Relaxed point defects in MgSiO3 (Pbcn)

Each is one defect in a periodic cell, named by the atoms that it adds and removes. Nearby atoms may have rearranged, and its site needn't be the most stable one. Unless it was free, the lattice is the bulk crystal's, which may come from another functional.

Li in place of one Mg atom (LiMg15O48Si16, charge +3), loosely relaxed in r2SCAN:
80
Lattice="0 -8.7259 -5.3179 0 8.7259 -5.3179 9.2639 0 -5.3179" pbc="T T T"
Mg 9.231 0.82 -14.57
O 8.158 -0.796 -13.753
Si 6.54 -0.774 -13.712
O 8.011 2.07 -13.651
O 7.872 -4.509 -12.323
O 7.95 4.159 -12.342
O 5.994 -0.239 -12.21
Mg 4.737 -2.084 -12.071
Mg 9.148 -0.878 -11.958
Mg 9.111 2.26 -11.99
Mg 9.125 -6.378 -11.893
O 5.686 -3.565 -11.121
Si 7.293 -3.586 -11.081
O 3.208 0.426 -11.138
Si 6.535 0.807 -11.056
O 5.864 2.244 -11.147
Si 7.435 5.123 -11.107
O 8.226 6.519 -11.087
O 8.089 -2.211 -11.013
O 8.158 0.737 -10.97
O 3.554 -2.058 -10.451
O 3.535 3.552 -10.324
Si 2.76 -0.742 -10.072
O 1.153 -0.806 -10.047
O 7.879 -4.395 -9.748
O 7.946 4.502 -9.654
O 5.829 0.373 -9.575
Mg 4.686 2.221 -9.462
Mg 4.562 -3.55 -9.411
Mg 4.737 5.187 -9.365
Mg 9.242 6.384 -9.25
O 5.709 -5.118 -8.47
O 3.499 -0.275 -8.501
O 5.736 3.577 -8.483
Si 7.325 -5.209 -8.44
O 5.515 -2.119 -8.425
Si 5.308 -0.572 -8.411
Si 7.354 3.574 -8.43
O 5.835 6.528 -8.432
O 8.089 2.153 -8.336
O 3.456 -6.552 -7.792
O 3.515 2.153 -7.749
Si 2.003 5.138 -7.693
O 3.586 5.22 -7.667
Si 1.888 -3.561 -7.558
O 3.5 -3.622 -7.576
O 1.146 -2.153 -7.479
O 1.123 0.777 -7.491
Si 2.715 -7.886 -7.349
Si 2.716 0.849 -7.308
O 5.705 -0.15 -6.894
Mg 4.631 -5.242 -6.766
Mg 4.658 3.543 -6.728
Mg 4.658 -2.348 -6.62
O 1.317 -4.562 -6.368
O 1.383 4.526 -6.353
O 5.813 -3.613 -5.791
O 3.128 0.332 -5.786
O 8.069 0.741 -5.793
Si 6.447 0.795 -5.727
O 5.768 2.23 -5.745
O 1.071 2.357 -5.093
Si 1.925 -5.226 -4.968
O 3.54 -2.155 -5.019
O 3.495 3.618 -4.997
Si 1.885 3.727 -4.987
O 1.074 -6.567 -4.915
Li 0.115 -3.176 -4.684
Si 2.913 -0.772 -4.602
O 1.178 -0.732 -4.583
O 5.92 0.214 -4.255
Mg 4.635 2.193 -4.084
Mg 0.098 1.099 -3.996
O 1.422 -4.216 -3.74
O 1.358 4.648 -3.731
O 0.47 -1.651 -3.524
O 3.299 -0.326 -3.091
O 1.255 -1.992 -2.373
O 1.077 0.814 -2.159
Mg 0.035 -0.727 -1.117

Li in place of one Mg atom (LiMg15O48Si16, atomic moments summing to 0.9 μB), loosely relaxed in r2SCAN:
80
Lattice="0 -8.7259 -5.3179 0 8.7259 -5.3179 9.2639 0 -5.3179" pbc="T T T"
O 8.144 -0.904 -13.676
O 8.179 2.236 -13.723
Si 6.551 -0.808 -13.639
O 7.881 -4.574 -12.177
O 6.019 -0.231 -12.161
O 7.867 4.135 -12.174
Mg 4.634 -2.065 -11.967
Mg 9.219 -6.462 -11.934
O 3.25 -0.232 -11.772
O 5.735 -3.545 -11.062
O 8.163 0.84 -11.074
Si 7.347 -3.55 -11.003
O 8.143 -2.169 -11.006
Si 6.549 0.791 -10.982
O 5.758 2.175 -11.005
Si 7.33 5.153 -10.983
O 8.116 6.536 -11.031
O 3.55 -2.169 -10.257
O 1.125 -0.903 -10.256
Si 2.719 -0.809 -10.294
O 3.537 3.537 -10.212
O 7.883 -4.113 -9.522
O 6.031 0.226 -9.5
O 7.867 4.588 -9.516
Mg 4.647 -3.525 -9.311
Li 0.001 0.826 -9.307
Mg 4.639 2.056 -9.294
Mg 4.623 5.2 -9.304
O 3.231 0.237 -9.121
O 5.734 -5.188 -8.402
O 8.177 -0.797 -8.391
O 8.13 2.189 -8.353
O 5.726 3.547 -8.392
O 5.718 6.558 -8.359
Si 7.341 -5.114 -8.341
O 5.793 -2.191 -8.344
Si 6.562 -0.793 -8.313
Si 7.342 3.57 -8.33
O 3.513 -6.552 -7.61
Si 1.939 -3.575 -7.633
O 3.553 -3.555 -7.563
O 1.152 -2.193 -7.584
Si 2.697 0.786 -7.637
O 3.498 2.17 -7.606
Si 1.922 5.175 -7.612
O 3.534 5.18 -7.554
O 1.1 0.801 -7.529
O 6.014 -0.239 -6.839
Mg 0.007 -0.804 -6.684
Mg 0.051 2.263 -6.682
Mg 4.635 -5.207 -6.648
Mg 4.635 -2.064 -6.649
Mg 9.263 -0.804 -6.613
Mg 4.635 3.517 -6.648
O 3.255 -0.241 -6.458
O 1.403 -4.593 -6.442
O 1.389 4.149 -6.438
O 8.17 0.802 -5.77
O 5.716 -3.555 -5.735
Si 6.574 0.787 -5.66
O 5.773 2.171 -5.69
Si 1.929 -5.116 -4.957
O 3.477 -2.192 -4.954
Si 2.707 -0.794 -4.984
Si 1.928 3.569 -4.968
O 1.092 -6.492 -4.891
O 1.092 -0.798 -4.906
O 1.141 2.187 -4.946
O 3.544 3.546 -4.904
O 6.039 0.238 -4.176
Mg 0.002 -2.249 -3.989
Mg 0.003 0.853 -3.99
Mg 4.633 2.056 -4.002
Mg 0.002 6.476 -3.99
O 1.387 -4.116 -3.775
O 3.24 0.224 -3.796
O 1.402 4.585 -3.781
O 1.126 -2.171 -2.291
Si 2.72 0.791 -2.316
O 1.107 0.84 -2.224

Li in place of one Mg atom (LiMg15O48Si16, charge +2, atomic moments summing to 0.9 μB), loosely relaxed in r2SCAN:
80
Lattice="0 -8.7259 -5.3179 0 8.7259 -5.3179 9.2639 0 -5.3179" pbc="T T T"
O 8.8 2.557 -14.033
O 8.163 -0.87 -13.727
Si 6.564 -0.791 -13.658
O 7.843 -4.538 -12.228
O 6.022 -0.199 -12.2
O 7.937 4.032 -12.238
Mg 4.634 -2.001 -11.966
O 3.244 -0.201 -11.732
O 5.721 -3.509 -11.081
Si 7.331 -3.447 -11.092
O 8.082 -2.053 -11.085
O 8.164 0.923 -11.13
O 8.132 6.466 -11.076
Si 6.551 0.799 -10.995
O 5.713 2.159 -10.963
Si 7.349 5.081 -11.036
Si 2.703 -0.791 -10.273
O 3.523 -2.161 -10.23
O 1.105 -0.87 -10.203
O 3.33 3.366 -10.114
O 7.922 -3.947 -9.599
O 7.873 4.524 -9.57
O 6.04 0.159 -9.541
Mg 4.627 -3.536 -9.327
Li 0.003 0.526 -9.307
Mg 4.615 2.007 -9.276
Mg 4.641 5.192 -9.287
O 3.238 0.256 -9.098
O 5.938 -5.361 -8.498
Si 7.494 -5.005 -8.471
O 8.182 -0.8 -8.386
O 8.051 2.164 -8.367
O 5.676 3.562 -8.42
Si 7.293 3.566 -8.37
O 5.746 6.565 -8.382
O 5.801 -2.25 -8.347
Si 6.568 -0.84 -8.344
O 3.554 -6.568 -7.649
Si 1.918 -3.647 -7.578
Si 2.712 0.729 -7.588
O 3.54 -3.646 -7.522
O 1.136 -2.261 -7.539
O 1.115 0.794 -7.532
O 3.534 2.117 -7.5
O 3.546 5.218 -7.533
Si 1.936 5.278 -7.522
O 6.001 -0.297 -6.865
Mg 0.024 -0.796 -6.7
Mg 9.103 2.303 -6.678
Mg 4.634 -5.265 -6.647
Mg 4.632 -2.124 -6.648
Mg 9.244 -0.794 -6.596
Mg 0.166 2.301 -6.619
Mg 4.633 3.589 -6.648
O 1.33 -4.695 -6.376
O 3.267 -0.299 -6.431
O 1.425 4.187 -6.386
O 5.727 -3.644 -5.775
O 8.153 0.796 -5.764
O 5.734 2.117 -5.796
Si 6.557 0.73 -5.707
Si 2.699 -0.841 -4.951
O 3.464 -2.252 -4.95
O 1.085 -0.8 -4.909
O 1.216 2.162 -4.93
Si 1.974 3.564 -4.926
O 3.591 3.561 -4.875
Si 1.774 -5.005 -4.824
O 0.468 -6.169 -4.579
O 6.03 0.257 -4.198
Mg 0.001 -2.205 -3.988
Mg 0.001 0.862 -3.99
Mg 4.654 2.006 -4.019
Mg 0.001 6.403 -3.989
O 3.228 0.157 -3.754
O 1.344 -3.947 -3.697
O 1.393 4.521 -3.725
Si 2.715 0.798 -2.302
O 1.184 -2.054 -2.209
O 1.103 0.924 -2.168

Li in place of one Mg atom (LiMg15O48Si16, charge +1), loosely relaxed in r2SCAN:
80
Lattice="0 -8.7259 -5.3179 0 8.7259 -5.3179 9.2639 0 -5.3179" pbc="T T T"
Si 6.526 -0.766 -13.866
O 8.147 -0.843 -13.712
O 8.161 2.172 -13.661
O 6.025 0.398 -12.784
O 7.862 -4.16 -12.21
O 7.841 4.111 -12.148
Mg 4.519 -2.126 -11.872
O 3.262 -0.253 -11.696
Si 6.489 0.855 -11.265
O 8.112 0.854 -11.08
O 8.176 6.555 -11.115
Si 7.343 5.198 -11.012
O 5.652 -3.547 -10.908
O 5.749 2.208 -10.865
Si 7.245 -3.555 -10.847
O 7.901 -1.953 -10.686
O 3.417 -2.236 -10.188
Si 2.734 -0.802 -10.201
O 5.846 -0.249 -10.169
O 1.121 -0.82 -10.103
O 3.546 3.599 -10.149
O 7.846 -4.231 -9.524
O 7.879 4.699 -9.512
O 7.908 -1.448 -9.251
Mg 0.019 0.822 -9.28
Mg 9.25 6.405 -9.266
Mg 4.499 -3.591 -9.203
Mg 4.62 2.191 -9.229
Mg 4.64 5.247 -9.21
O 3.323 0.2 -9.031
Si 6.327 -0.91 -8.763
O 5.707 -5.211 -8.334
Si 7.329 -5.198 -8.302
O 5.786 3.592 -8.293
Si 7.4 3.728 -8.268
O 5.505 -2.141 -8.238
O 8.273 2.384 -8.231
O 5.707 6.645 -8.147
Si 2.754 0.777 -7.573
Si 1.935 5.17 -7.561
O 3.44 -6.548 -7.525
Si 1.838 -3.618 -7.51
O 1.024 -2.244 -7.476
O 6.462 0.139 -7.52
O 1.135 0.802 -7.526
O 3.521 2.172 -7.54
O 3.553 5.117 -7.488
O 3.452 -3.604 -7.447
Mg 0.038 2.344 -6.67
Mg 0.172 -6.489 -6.605
Mg 4.602 -5.211 -6.576
Mg 0.032 -0.741 -6.628
Mg 4.648 3.487 -6.566
Mg 4.493 -2.15 -6.53
O 3.32 -0.257 -6.4
O 1.317 -4.64 -6.322
O 1.366 4.233 -6.333
Si 6.661 0.709 -5.939
O 8.273 0.795 -5.779
O 5.723 -3.501 -5.675
O 5.795 2.033 -5.644
O 1.156 2.202 -4.982
O 1.246 -6.629 -4.886
Si 1.931 -5.186 -4.857
Si 2.708 -0.766 -4.913
O 1.099 -0.692 -4.897
Si 1.921 3.594 -4.911
O 3.404 -2.2 -4.839
O 6.104 -0.343 -4.778
O 3.536 3.52 -4.835
Li 0.464 -2.327 -3.961
Mg 0.046 0.966 -4.044
Mg 4.623 2.044 -3.922
O 3.321 0.238 -3.743
O 1.364 4.54 -3.681
O 1.379 -4.236 -3.647
O 1.269 -2.112 -2.259
O 1.1 0.725 -2.269
Si 2.733 0.754 -2.265
Mg 0.178 -0.872 -1.22

Li in place of one Mg atom (LiMg31O96Si32, charge -1), loosely relaxed in r2SCAN:
160
Lattice="9.2639 -8.7259 0 -9.2639 -8.7259 0 0 -8.7259 -10.6358" pbc="T T T"
O 1.148 -24.019 -10.281
Si 1.922 -22.62 -10.26
O -5.768 -19.631 -10.265
O 3.486 -19.629 -10.266
Si -6.557 -18.247 -10.286
Si 2.69 -18.242 -10.281
O 1.128 -15.259 -10.26
Si 1.92 -13.881 -10.28
O 1.094 -18.201 -10.241
O -5.719 -13.916 -10.226
O 3.534 -13.906 -10.218
O 1.091 -9.547 -10.222
O -1.413 -21.669 -9.57
O -3.253 -17.229 -9.521
O 6.031 -17.234 -9.515
O -1.394 -12.86 -9.518
Li -0.006 -19.584 -9.312
Mg 0.001 -16.651 -9.306
Mg -4.626 -15.375 -9.309
Mg 4.628 -15.374 -9.303
Mg -4.651 -12.251 -9.304
Mg 4.651 -12.25 -9.308
Mg 0 -11.012 -9.306
Mg 0.001 -7.881 -9.307
O -6.03 -17.235 -9.096
O 3.254 -17.232 -9.092
O 1.394 -12.861 -9.093
O 1.414 -21.683 -9.036
O -1.095 -18.2 -8.371
O -1.126 -15.258 -8.352
O -3.533 -13.907 -8.393
O 5.721 -13.914 -8.386
Si 7.344 -13.889 -8.352
O -1.09 -9.547 -8.39
O -3.488 -19.625 -8.346
Si -2.692 -18.239 -8.331
O 8.121 -15.287 -8.337
Si -1.919 -13.881 -8.33
O -3.496 -10.905 -8.347
Si -2.707 -9.521 -8.325
Si 1.922 -20.996 -7.632
O 1.24 -19.576 -7.576
Si -6.554 -16.655 -7.626
Si 2.715 -16.653 -7.627
O 1.105 -16.615 -7.556
O -5.757 -15.278 -7.606
O 3.499 -15.263 -7.606
O -5.712 -12.29 -7.556
Si 1.928 -12.284 -7.624
O 3.543 -12.261 -7.561
O 1.137 -10.899 -7.606
O 1.094 -7.902 -7.559
O -3.255 -17.665 -6.854
O -1.389 -13.296 -6.86
O 7.865 -13.313 -6.868
O -3.232 -8.941 -6.855
Mg 0.017 -18.318 -6.695
Mg 0.003 -15.174 -6.655
Mg -4.637 -13.918 -6.651
Mg -4.654 -10.806 -6.657
Mg 4.646 -10.79 -6.654
Mg 0.002 -6.415 -6.654
Mg 4.639 -13.925 -6.65
Mg 0.003 -9.553 -6.643
O 3.254 -17.651 -6.427
O -7.874 -13.281 -6.418
O 1.397 -13.295 -6.433
O 3.235 -8.943 -6.436
O -1.134 -19.635 -5.693
Si -2.711 -16.653 -5.674
O -1.098 -16.626 -5.731
O -3.498 -15.265 -5.687
O 5.768 -15.268 -5.682
O -3.536 -12.262 -5.734
Si -1.922 -12.284 -5.671
O 5.727 -12.266 -5.734
Si 7.345 -12.294 -5.684
O -1.131 -10.9 -5.686
Si -2.704 -7.925 -5.667
O -1.088 -7.9 -5.731
Si 2.704 -18.243 -4.973
Si -7.342 -13.873 -4.969
Si 1.923 -13.88 -4.962
O 3.502 -10.905 -4.952
Si 2.711 -9.522 -4.965
O 1.14 -6.538 -4.952
O 1.09 -18.259 -4.903
O 1.132 -15.261 -4.946
O -5.724 -13.9 -4.897
O 3.539 -13.905 -4.902
O -5.771 -10.901 -4.946
O 1.096 -9.545 -4.899
O -3.241 -17.232 -4.198
O -1.392 -12.867 -4.205
O 7.87 -12.869 -4.205
O -3.234 -8.503 -4.198
Mg 0.005 -19.733 -4.003
Mg -0.005 -16.61 -3.995
Mg -4.631 -15.368 -3.987
Mg 4.633 -15.378 -3.988
Mg 4.632 -12.251 -3.988
Mg -4.632 -12.24 -3.988
Mg -0.005 -11.007 -3.973
Mg 0.005 -7.883 -3.983
O 3.235 -17.23 -3.779
O -7.872 -12.869 -3.769
O 1.394 -12.871 -3.77
O 3.242 -8.507 -3.778
O -1.096 -18.271 -3.077
O -3.538 -13.899 -3.077
O 5.725 -13.904 -3.074
O -1.089 -9.532 -3.075
O -1.138 -15.263 -3.024
Si -1.921 -13.872 -3.005
O -3.493 -10.899 -3.03
O 5.761 -10.905 -3.024
Si -2.703 -9.516 -3.004
Si 6.553 -9.521 -3.011
O -1.13 -6.534 -3.031
Si -1.922 -5.153 -3.013
Si 2.704 -16.651 -2.31
O 3.496 -15.269 -2.295
Si -7.342 -12.284 -2.304
Si 1.919 -12.295 -2.291
O -8.133 -10.9 -2.29
O 1.133 -10.911 -2.283
Si 2.712 -7.928 -2.302
O 3.5 -6.54 -2.288
O 1.089 -16.627 -2.248
O -5.727 -12.262 -2.243
O 3.537 -12.266 -2.243
O 1.099 -7.9 -2.246
O -1.389 -13.282 -1.554
O -3.254 -8.924 -1.55
O 6.029 -8.943 -1.54
O -1.397 -4.569 -1.542
Mg -0.002 -18.28 -1.333
Mg 0 -15.144 -1.324
Mg -4.626 -13.918 -1.325
Mg 4.626 -13.925 -1.327
Mg -4.611 -10.805 -1.32
Mg 4.617 -10.791 -1.322
Mg -0.015 -9.588 -1.284
Mg -0.002 -6.446 -1.321
O 1.4 -13.313 -1.106
O -6.031 -8.941 -1.121
O 3.253 -8.942 -1.122
O 1.39 -4.57 -1.115
O -1.094 -16.628 -0.418
O -3.552 -12.289 -0.421
O 5.721 -12.261 -0.415
O -1.242 -10.846 -0.406
Si -2.713 -7.925 -0.351
O -1.104 -7.888 -0.421
Si 6.555 -7.928 -0.35
O 5.759 -6.551 -0.371
O -3.497 -6.535 -0.371
Si -1.928 -3.557 -0.352
O -1.138 -2.173 -0.37
Si -1.922 -12.266 -0.345
